Relaxed crystal structures

Tl2SiAs2 (Ibam), relaxed in r2SCAN+rVV10:
{"group": "Ibam", "cell": {"a": 6.832, "b": 12.69, "c": 6.196}, "sites": [["Tl", "8j", 0.1385, 0.3565, 0], ["Si", "4a", 0, 0, 0.25], ["As", "8j", 0.1742, 0.1072, 0]]}

Ra2HgAs2 (Ibam), relaxed in r2SCAN+rVV10:
{"group": "Ibam", "cell": {"a": 7.184, "b": 13.983, "c": 6.943}, "sites": [["Ra", "8j", 0.1943, 0.3607, 0], ["Hg", "4a", 0, 0, 0.25], ["As", "8j", 0.2126, 0.1123, 0]]}

Ra2CdAs2 (Ibam), relaxed in r2SCAN+rVV10:
{"group": "Ibam", "cell": {"a": 7.237, "b": 13.925, "c": 6.849}, "sites": [["Ra", "8j", 0.1867, 0.359, 0], ["Cd", "4a", 0, 0, 0.25], ["As", "8j", 0.2108, 0.1107, 0]]}

K2HfAs2 (Ibam), relaxed in r2SCAN+rVV10:
{"group": "Ibam", "cell": {"a": 7.399, "b": 13.284, "c": 6.711}, "sites": [["K", "8j", 0.1408, 0.3475, 0], ["Hf", "4a", 0, 0, 0.25], ["As", "8j", 0.1949, 0.1011, 0]]}

Ra2CdAs2 (Cmc21), relaxed in r2SCAN+rVV10:
{"group": "Cmc2_1", "cell": {"a": 4.677, "b": 17.753, "c": 8.344}, "sites": [["Ra", "4a", 0, 0.2957, 0.56], ["Ra", "4a", 0, 0.4598, 0.2263], ["Cd", "4a", 0, 0.0936, 0.3708], ["As", "4a", 0, 0.059, 0.0291], ["As", "4a", 0, 0.331, 0.9462]]}

Ra2CdAs2 (Pnma), relaxed in r2SCAN+rVV10:
{"group": "Pnma", "cell": {"a": 8.265, "b": 4.708, "c": 18.029}, "sites": [["Ra", "4c", 0.7778, 0.75, 0.4529], ["Ra", "4c", 0.4474, 0.75, 0.2878], ["Cd", "4c", 0.093, 0.25, 0.3422], ["As", "4c", 0.7483, 0.25, 0.3095], ["As", "4c", 0.1684, 0.75, 0.4155]]}
